Relaxed structures: Im-3m Nb(110) on P63mc Ru7B3(11-20)

8 cells of Nb(110) on 1 of Ru7B3(11-20), with [1-10] along [0001]; the film is strained by +0.9% and −2.0% in the plane and +0.8% along its normal. The learned potential PET-MAD placed the film on the substrate, for up to three pairs of terminations. DFT then relaxed up to 6 Å on each side of the interface, with the rest of the substrate held and the rest of the film rigid, and the same atoms of each slab alone.

The interface (B24Nb40Ru56), relaxed in r2SCAN+rVV10:
120
Lattice="4.6995 0 0 0 12.9101 0 0 0 38.4" pbc="T T F"
Ru 3.175 0.832 6.988
Ru 2.222 3.456 6.96
B 3.566 5.082 7.047
B 1.208 7.819 7.048
Ru 4.574 9.455 6.958
Ru 0.829 12.075 6.983
B 1.071 1.298 7.137
B 3.421 11.61 7.135
Ru 4.563 2.988 7.696
Ru 0.729 5.682 7.71
Ru 3.079 7.226 7.708
Ru 2.214 9.92 7.694
Ru 0.029 0.559 9.041
B 1.247 4.008 9.003
B 3.596 8.896 9.002
Ru 2.38 12.346 9.042
Ru 2.379 2.078 9.127
Ru 3.14 4.907 9.116
Ru 0.796 8.002 9.118
Ru 0.031 10.828 9.123
Ru 0.01 2.963 10.433
Ru 0.823 5.663 10.421
Ru 3.177 7.243 10.421
Ru 2.361 9.944 10.431
B 1.238 1.24 10.706
B 3.592 11.666 10.705
B 3.589 5.225 11.191
B 1.24 7.679 11.192
Ru 3.218 0.786 11.4
Ru 2.348 3.495 11.415
Ru 0.002 9.412 11.413
Ru 0.869 12.118 11.402
Ru 0.83 1.571 12.775
B 3.594 2.448 12.775
Ru 0.021 4.303 12.775
Ru 2.355 5.899 12.775
Ru 0.005 7.01 12.775
Ru 2.371 8.607 12.775
B 1.245 10.462 12.775
Ru 3.18 11.339 12.775
Ru 3.18 0.785 14.136
Ru 0.83 12.125 14.136
Ru 2.355 3.505 14.158
Ru 0.005 9.405 14.158
B 3.594 5.231 14.382
B 1.245 7.679 14.382
B 1.245 1.224 14.896
B 3.594 11.686 14.896
Ru 0.005 2.95 15.12
Ru 0.83 5.67 15.142
Ru 3.18 7.24 15.142
Ru 2.355 9.96 15.12
Ru 4.687 0.55 16.486
Ru 2.368 2.151 16.511
B 1.247 4.002 16.496
Ru 3.172 4.886 16.492
Ru 0.822 8.024 16.492
B 3.596 8.908 16.497
Ru 0.018 10.758 16.511
Ru 2.337 12.36 16.486
Ru 4.671 2.916 17.843
Ru 0.824 5.664 17.829
Ru 3.174 7.246 17.829
Ru 2.321 9.994 17.843
B 1.25 1.178 18.077
B 3.6 11.732 18.077
B 3.602 5.226 18.621
B 1.252 7.683 18.621
Ru 3.19 0.808 18.91
Ru 2.32 3.474 18.856
Ru 4.67 9.435 18.856
Ru 0.84 12.101 18.91
Ru 0.83 1.643 20.139
Ru 2.241 5.867 20.144
Ru 4.59 7.041 20.144
Ru 3.18 11.266 20.139
Ru 4.669 4.228 20.177
Ru 2.319 8.681 20.177
B 3.397 2.44 20.374
B 1.047 10.469 20.374
Nb 2.671 0.759 21.945
Nb 0.322 12.148 21.946
Nb 2.327 3.975 21.969
Nb 4.678 8.932 21.97
Nb 4.645 5.662 22.345
Nb 2.296 7.245 22.345
Nb 0.075 2.394 22.397
Nb 2.426 10.513 22.397
Nb 2.437 2.398 24.518
Nb 0.088 10.509 24.518
Nb 0.121 0.764 24.577
Nb 0.051 4.046 24.605
Nb 2.358 5.609 24.582
Nb 0.008 7.298 24.583
Nb 2.401 8.861 24.605
Nb 2.471 12.143 24.577
Nb 2.407 0.805 26.888
Nb 0.057 2.419 26.888
Nb 2.407 4.032 26.888
Nb 0.057 5.646 26.888
Nb 2.407 7.26 26.888
Nb 0.057 8.874 26.888
Nb 2.407 10.487 26.888
Nb 0.057 12.101 26.888
Nb 0.056 0.803 29.244
Nb 2.406 2.417 29.244
Nb 0.056 4.031 29.244
Nb 2.406 5.644 29.244
Nb 0.056 7.258 29.244
Nb 2.406 8.872 29.244
Nb 0.056 10.486 29.244
Nb 2.406 12.099 29.244
Nb 2.406 0.799 31.486
Nb 0.056 2.413 31.486
Nb 2.406 4.027 31.486
Nb 0.056 5.64 31.486
Nb 2.406 7.254 31.486
Nb 0.056 8.868 31.486
Nb 2.406 10.482 31.486
Nb 0.056 12.095 31.486

The strained slab of Im-3m Nb(110) alone (Nb40), relaxed in r2SCAN+rVV10:
40
Lattice="4.6995 0 0 0 12.9101 0 0 0 22.4" pbc="T T F"
Nb 2.425 0.791 6.604
Nb 0.076 2.405 6.604
Nb 2.425 4.019 6.604
Nb 0.076 5.633 6.604
Nb 2.425 7.246 6.604
Nb 0.076 8.86 6.604
Nb 2.425 10.474 6.604
Nb 0.076 12.088 6.604
Nb 0.076 0.795 8.845
Nb 2.425 2.409 8.845
Nb 0.076 4.022 8.845
Nb 2.425 5.636 8.845
Nb 0.076 7.25 8.845
Nb 2.425 8.864 8.845
Nb 0.076 10.477 8.845
Nb 2.425 12.091 8.845
Nb 2.426 0.796 11.198
Nb 0.077 2.41 11.198
Nb 2.426 4.023 11.198
Nb 0.077 5.637 11.198
Nb 2.426 7.251 11.198
Nb 0.077 8.865 11.198
Nb 2.426 10.478 11.198
Nb 0.077 12.092 11.198
Nb 0.076 0.794 13.554
Nb 2.426 2.408 13.554
Nb 0.076 4.022 13.554
Nb 2.426 5.635 13.554
Nb 0.076 7.249 13.554
Nb 2.426 8.863 13.554
Nb 0.076 10.477 13.554
Nb 2.426 12.09 13.554
Nb 2.426 0.79 15.796
Nb 0.076 2.404 15.796
Nb 2.426 4.018 15.796
Nb 0.076 5.631 15.796
Nb 2.426 7.245 15.796
Nb 0.076 8.859 15.796
Nb 2.426 10.473 15.796
Nb 0.076 12.086 15.796

The interface (B24Nb40Ru56), relaxed in r2SCAN+rVV10:
120
Lattice="4.6995 0 0 0 12.9101 0 0 0 38.4" pbc="T T F"
Ru 0.82 1.645 7.036
B 3.653 2.473 6.998
Ru 0.043 4.345 7.032
Ru 2.281 5.942 7.037
Ru 4.628 6.972 7.027
Ru 2.403 8.566 7.035
B 1.307 10.437 6.996
Ru 3.177 11.259 7.037
Ru 3.237 0.789 8.232
Ru 2.293 3.476 8.192
Ru 4.652 9.434 8.2
Ru 0.891 12.119 8.231
B 3.578 5.209 8.479
B 1.23 7.689 8.472
B 1.255 1.204 8.982
B 3.61 11.707 8.982
Ru 4.674 2.946 9.196
Ru 0.854 5.642 9.215
Ru 3.209 7.263 9.212
Ru 2.328 9.962 9.2
Ru 0.002 0.547 10.582
Ru 2.371 2.16 10.576
B 1.24 4.006 10.592
Ru 3.172 4.871 10.576
Ru 0.826 8.038 10.574
B 3.592 8.902 10.593
Ru 0.025 10.749 10.577
Ru 2.352 12.362 10.584
Ru 0.005 2.95 11.944
Ru 0.83 5.67 11.922
Ru 3.18 7.24 11.922
Ru 2.355 9.96 11.944
B 1.245 1.224 12.168
B 3.594 11.686 12.168
B 3.594 5.231 12.682
B 1.245 7.679 12.682
Ru 3.18 0.785 12.928
Ru 2.355 3.505 12.906
Ru 0.005 9.405 12.906
Ru 0.83 12.125 12.928
Ru 0.83 1.571 14.289
B 3.594 2.448 14.289
Ru 0.021 4.303 14.289
Ru 2.355 5.899 14.289
Ru 0.005 7.01 14.289
Ru 2.371 8.607 14.289
B 1.245 10.462 14.289
Ru 3.18 11.339 14.289
Ru 3.178 0.787 15.636
Ru 0.827 12.123 15.635
Ru 2.351 3.518 15.661
Ru 0.001 9.392 15.661
B 3.604 5.225 15.902
B 1.255 7.684 15.901
B 1.22 1.227 16.399
B 3.57 11.682 16.4
Ru 0.01 2.972 16.613
Ru 2.359 9.937 16.614
Ru 0.851 5.67 16.653
Ru 3.201 7.239 16.653
Ru 4.647 0.552 17.986
Ru 2.311 2.142 17.979
B 1.267 4.024 18.023
Ru 3.205 4.934 18.011
Ru 0.855 7.975 18.011
B 3.616 8.885 18.023
Ru 4.66 10.767 17.979
Ru 2.297 12.356 17.986
Ru 4.676 2.97 19.437
Ru 0.867 5.684 19.436
Ru 3.217 7.224 19.437
Ru 2.325 9.938 19.438
B 1.075 1.257 19.714
B 3.424 11.652 19.712
Ru 3.095 0.855 20.18
Ru 2.339 3.571 20.249
B 3.697 5.201 20.158
B 1.345 7.706 20.156
Ru 4.688 9.336 20.249
Ru 0.745 12.053 20.18
Nb 0.138 4.057 21.978
Nb 2.322 5.719 22.022
Nb 4.672 7.183 22.021
Nb 2.488 8.845 21.978
Nb 0.497 0.839 22.187
Nb 2.848 12.063 22.184
Nb 2.701 2.392 22.389
Nb 0.354 10.51 22.39
Nb 0.308 2.455 24.538
Nb 2.565 4.083 24.52
Nb 0.125 5.648 24.454
Nb 2.475 7.253 24.455
Nb 0.217 8.818 24.52
Nb 2.66 10.446 24.539
Nb 2.694 0.789 24.563
Nb 0.344 12.112 24.564
Nb 0.248 0.802 26.84
Nb 2.598 2.416 26.84
Nb 0.248 4.029 26.84
Nb 2.598 5.643 26.84
Nb 0.248 7.257 26.84
Nb 2.598 8.871 26.84
Nb 0.248 10.484 26.84
Nb 2.598 12.098 26.84
Nb 2.597 0.8 29.196
Nb 0.247 2.414 29.196
Nb 2.597 4.028 29.196
Nb 0.247 5.641 29.196
Nb 2.597 7.255 29.196
Nb 0.247 8.869 29.196
Nb 2.597 10.483 29.196
Nb 0.247 12.096 29.196
Nb 0.247 0.796 31.438
Nb 2.597 2.41 31.438
Nb 0.247 4.024 31.438
Nb 2.597 5.637 31.438
Nb 0.247 7.251 31.438
Nb 2.597 8.865 31.438
Nb 0.247 10.479 31.438
Nb 2.597 12.092 31.438

The interface (B24Nb40Ru56), relaxed in r2SCAN+rVV10:
120
Lattice="4.6995 0 0 0 12.9101 0 0 0 38.4" pbc="T T F"
B 3.632 2.477 6.543
Ru 0.847 1.68 6.617
Ru 0.029 4.35 6.627
Ru 4.521 6.928 6.742
Ru 3.279 0.767 7.801
Ru 2.357 3.523 7.788
B 3.386 5.373 7.855
B 1.251 7.837 7.864
Ru 4.512 9.425 7.917
Ru 0.812 12.058 7.905
B 3.46 11.559 8.164
B 1.268 1.141 8.514
Ru 0.043 2.966 8.737
Ru 0.936 5.646 8.699
Ru 3.056 7.299 8.714
Ru 2.15 9.941 8.662
Ru 3.214 4.907 10.031
B 3.573 8.927 10.009
Ru 2.357 12.323 10.005
Ru 4.691 0.514 10.089
Ru 2.41 2.11 10.073
B 1.305 3.99 10.124
Ru 0.794 8.022 10.084
Ru 4.696 10.794 10.126
Ru 0.004 2.942 11.447
Ru 0.833 5.665 11.419
Ru 3.187 7.257 11.425
Ru 2.348 9.952 11.43
B 1.244 1.225 11.666
B 3.567 11.691 11.678
B 3.594 5.231 12.157
B 1.245 7.679 12.157
Ru 3.18 0.785 12.403
Ru 2.355 3.505 12.381
Ru 0.005 9.405 12.381
Ru 0.83 12.125 12.403
Ru 0.83 1.571 13.764
B 3.594 2.448 13.764
Ru 0.021 4.303 13.764
Ru 2.355 5.899 13.764
Ru 0.005 7.01 13.764
Ru 2.371 8.607 13.764
B 1.245 10.462 13.764
Ru 3.18 11.339 13.764
Ru 3.18 0.785 15.124
Ru 2.355 3.505 15.146
Ru 0.005 9.405 15.146
Ru 0.83 12.125 15.124
B 3.594 5.231 15.37
B 1.245 7.679 15.37
B 1.291 1.288 15.909
B 3.576 11.7 15.863
Ru 2.352 9.984 16.046
Ru 4.692 2.988 16.121
Ru 0.859 5.609 16.114
Ru 3.171 7.238 16.084
B 3.81 8.963 17.298
Ru 0.114 10.842 17.425
Ru 2.303 12.435 17.421
Ru 4.688 0.585 17.487
Ru 3.145 4.853 17.475
Ru 0.924 7.869 17.514
Ru 2.237 2.223 17.607
B 1.12 4.103 17.655
Ru 2.476 9.965 18.638
Ru 3.299 7.358 18.686
Ru 4.429 2.891 18.901
B 3.657 11.806 18.924
Ru 0.507 5.487 19.184
B 1.082 1.327 19.367
B 1.171 7.439 19.709
Ru 0.096 9.321 19.655
Ru 3.184 0.799 19.762
Ru 0.919 12.154 19.817
Ru 2.036 3.374 20.061
B 4.137 4.129 20.549
Ru 2.813 5.808 20.537
Ru 2.533 8.627 20.863
Ru 3.235 11.211 20.892
B 1.233 10.349 21.089
Nb 0.244 2.137 21.81
Nb 0.454 5.33 22.221
Nb 2.614 0.612 22.322
Nb 2.749 3.745 22.518
Nb 0.19 8.726 22.486
Nb 0.354 11.938 22.652
Nb 2.68 6.988 22.769
Nb 2.587 10.257 23.091
Nb 0.32 3.785 24.747
Nb 0.242 0.689 24.838
Nb 2.623 2.203 24.823
Nb 2.665 5.349 24.917
Nb 0.315 6.966 24.874
Nb 0.261 10.291 25.049
Nb 2.609 12.021 25.038
Nb 2.641 8.57 25.08
Nb 2.623 0.595 27.253
Nb 0.274 2.208 27.253
Nb 2.623 3.822 27.253
Nb 0.274 5.436 27.253
Nb 2.623 7.05 27.253
Nb 0.274 8.664 27.253
Nb 2.623 10.277 27.253
Nb 0.274 11.891 27.253
Nb 0.273 0.593 29.609
Nb 2.623 2.207 29.609
Nb 0.273 3.821 29.609
Nb 2.623 5.434 29.609
Nb 0.273 7.048 29.609
Nb 2.623 8.662 29.609
Nb 0.273 10.276 29.609
Nb 2.623 11.889 29.609
Nb 2.623 0.589 31.851
Nb 0.273 2.203 31.851
Nb 2.623 3.817 31.851
Nb 0.273 5.43 31.851
Nb 2.623 7.044 31.851
Nb 0.273 8.658 31.851
Nb 2.623 10.272 31.851
Nb 0.273 11.885 31.851
